Relaxed structures from a DFT study of In on Si's site next to interstitial O in Si (Fd-3m)

They can include metastable forms, forms that only their symmetry keeps from distorting, and reference structures, such as a clean host or a free molecule. Many lattices were held, and may come from another functional. Learned potentials proposed many of the starting structures, and made any amorphous part.

A supercell with the defect (1 In, 1 O and 215 Si atoms, net moment 1 μB), relaxed in HSE06:
217
Lattice="16.3327 0 0 0 0 16.3327 0 -16.3327 0" pbc="T T T"
Si 11.568 -15.652 0.677
Si 0.685 -15.65 0.688
Si 6.138 -15.645 0.688
Si 3.408 -12.921 0.684
Si 8.843 -12.925 0.67
Si 14.29 -12.929 0.677
Si 0.682 -10.213 0.682
Si 6.124 -10.206 0.681
Si 11.565 -10.204 0.67
Si 3.405 -7.488 0.689
Si 8.845 -7.485 0.681
Si 14.284 -7.5 0.687
Si 0.684 -4.775 0.697
Si 6.127 -4.765 0.688
Si 11.56 -4.77 0.684
Si 3.414 -2.044 0.698
Si 8.852 -2.043 0.682
Si 14.289 -2.045 0.688
Si 4.768 -14.286 2.039
Si 10.2 -14.287 2.027
Si 15.651 -14.286 2.039
Si 2.047 -11.557 2.038
Si 7.485 -11.568 2.039
Si 12.926 -11.561 2.028
Si 15.653 -8.85 2.029
Si 4.765 -8.846 2.047
Si 10.207 -8.846 2.039
Si 7.484 -6.126 2.047
Si 12.926 -6.129 2.038
Si 10.197 -3.408 2.037
Si 15.651 -3.406 2.046
Si 2.045 -0.68 2.046
Si 7.49 -0.68 2.029
Si 12.925 -0.679 2.04
Si 2.046 -6.129 2.056
Si 4.769 -3.407 2.055
Si 3.407 -15.645 3.397
Si 8.826 -15.642 3.379
Si 14.286 -15.648 3.397
Si 0.681 -12.908 3.382
Si 6.121 -12.923 3.402
Si 11.556 -12.917 3.38
Si 3.402 -10.201 3.409
Si 8.841 -10.202 3.399
Si 14.282 -10.187 3.38
Si 0.679 -7.504 3.393
Si 6.119 -7.481 3.408
Si 11.561 -7.481 3.401
Si 3.397 -4.757 3.419
Si 8.839 -4.762 3.409
Si 14.284 -4.768 3.397
Si 0.677 -2.039 3.403
Si 6.143 -2.04 3.393
Si 11.547 -2.042 3.381
Si 2.041 -14.262 4.734
Si 12.914 -14.274 4.734
Si 15.653 -11.527 4.721
Si 15.648 -6.147 4.739
Si 12.901 -3.402 4.733
Si 4.788 -0.676 4.739
Si 10.165 -0.681 4.721
Si 7.48 -14.285 4.757
Si 4.761 -11.562 4.766
Si 10.202 -11.563 4.755
Si 2.042 -8.842 4.772
Si 7.48 -8.841 4.763
Si 12.924 -8.84 4.757
Si 4.758 -6.119 4.773
Si 10.202 -6.122 4.766
Si 2.031 -3.391 4.778
Si 7.481 -3.401 4.773
Si 15.647 -0.675 4.757
Si 11.495 -15.622 6.049
Si 14.263 -12.856 6.05
Si 0.674 -15.602 6.078
Si 6.127 -15.646 6.122
Si 3.404 -12.927 6.124
Si 8.832 -12.914 6.115
Si 0.679 -10.207 6.126
Si 6.116 -10.196 6.124
Si 11.554 -10.193 6.115
Si 3.392 -7.47 6.137
Si 8.836 -7.478 6.124
Si 14.286 -7.486 6.122
Si 0.646 -4.779 6.099
Si 6.111 -4.754 6.137
Si 11.566 -4.764 6.124
Si 3.42 -2.008 6.098
Si 8.847 -2.039 6.127
Si 14.24 -2.035 6.077
Si 15.631 -14.19 7.376
Si 15.513 -3.487 7.396
Si 12.828 -0.659 7.375
Si 2.129 -0.54 7.392
Si 4.794 -14.259 7.488
Si 10.185 -14.277 7.47
Si 2.04 -11.573 7.489
Si 7.484 -11.549 7.481
Si 12.918 -11.546 7.47
Si 4.757 -8.839 7.489
Si 10.189 -8.846 7.482
Si 15.65 -8.845 7.484
Si 12.898 -6.154 7.488
Si 2.022 -6.106 7.495
Si 7.48 -6.118 7.489
Si 4.746 -3.383 7.495
Si 10.213 -3.401 7.49
Si 7.484 -0.678 7.485
Si 14.121 -15.482 8.594
Si 3.447 -15.616 8.836
Si 8.844 -15.647 8.843
Si 0.662 -12.933 8.839
Si 6.144 -12.908 8.847
Si 11.542 -12.902 8.824
Si 3.402 -10.209 8.847
Si 8.841 -10.203 8.844
Si 14.287 -10.205 8.844
Si 6.138 -7.499 8.849
Si 11.548 -7.505 8.847
Si 8.848 -4.762 8.848
Si 14.255 -4.807 8.837
In 0.843 -2.2 8.769
Si 11.574 -2.023 8.84
Si 0.68 -7.488 8.851
Si 3.428 -4.789 8.865
Si 6.127 -2.04 8.851
O 15.141 -0.177 9.355
Si 2.044 -14.299 10.195
Si 7.487 -14.288 10.208
Si 12.897 -14.257 10.18
Si 4.766 -11.568 10.208
Si 10.197 -11.557 10.202
Si 15.651 -11.566 10.203
Si 7.492 -8.852 10.211
Si 2.043 -8.85 10.21
Si 12.927 -8.848 10.208
Si 4.789 -6.149 10.216
Si 10.207 -6.126 10.209
Si 15.652 -6.128 10.209
Si 7.488 -3.404 10.21
Si 12.939 -3.404 10.197
Si 4.767 -0.681 10.21
Si 10.205 -0.68 10.203
Si 2.191 -3.55 10.43
Si 15.843 -0.874 10.641
Si 6.127 -15.653 11.57
Si 11.582 -15.662 11.554
Si 3.398 -12.933 11.563
Si 8.857 -12.936 11.566
Si 14.301 -12.943 11.553
Si 0.68 -10.209 11.569
Si 6.131 -10.213 11.57
Si 11.575 -10.217 11.566
Si 3.41 -7.498 11.576
Si 8.853 -7.492 11.57
Si 14.292 -7.488 11.57
Si 0.685 -4.837 11.642
Si 6.137 -4.771 11.576
Si 11.571 -4.759 11.564
Si 3.478 -2.048 11.645
Si 8.848 -2.042 11.569
Si 0.805 -15.628 11.71
Si 14.265 -2.166 11.714
Si 4.764 -14.293 12.929
Si 10.223 -14.3 12.924
Si 2.043 -11.569 12.929
Si 7.494 -11.575 12.927
Si 12.939 -11.584 12.922
Si 4.773 -8.856 12.934
Si 10.214 -8.855 12.927
Si 15.652 -8.852 12.933
Si 7.495 -6.134 12.933
Si 12.931 -6.126 12.929
Si 10.208 -3.404 12.929
Si 7.492 -0.681 12.933
Si 15.656 -14.284 12.955
Si 2.052 -6.176 12.979
Si 15.675 -3.481 13.026
Si 4.818 -3.414 12.981
Si 2.12 -0.705 13.025
Si 12.921 -0.685 12.957
Si 8.854 -15.653 14.287
Si 14.299 -15.66 14.302
Si 3.449 -15.646 14.344
Si 0.686 -12.92 14.303
Si 6.128 -12.931 14.286
Si 11.574 -12.935 14.286
Si 3.407 -10.212 14.292
Si 8.849 -10.209 14.288
Si 14.291 -10.216 14.286
Si 0.682 -7.52 14.323
Si 6.128 -7.488 14.294
Si 11.57 -7.49 14.285
Si 3.412 -4.773 14.305
Si 8.851 -4.768 14.292
Si 14.285 -4.811 14.346
Si 0.696 -2.058 14.331
Si 6.161 -2.043 14.324
Si 11.558 -2.048 14.304
Si 7.489 -14.291 15.644
Si 4.77 -11.57 15.649
Si 10.209 -11.571 15.645
Si 12.931 -8.851 15.643
Si 10.21 -6.131 15.649
Si 2.047 -14.287 15.663
Si 12.931 -14.292 15.652
Si 15.652 -11.566 15.655
Si 2.05 -8.864 15.669
Si 7.489 -8.849 15.653
Si 15.659 -6.155 15.684
Si 4.77 -6.132 15.663
Si 2.058 -3.418 15.68
Si 7.505 -3.411 15.669
Si 12.925 -3.409 15.664
Si 4.793 -0.688 15.684
Si 10.204 -0.681 15.657
Si 15.657 -0.685 15.667
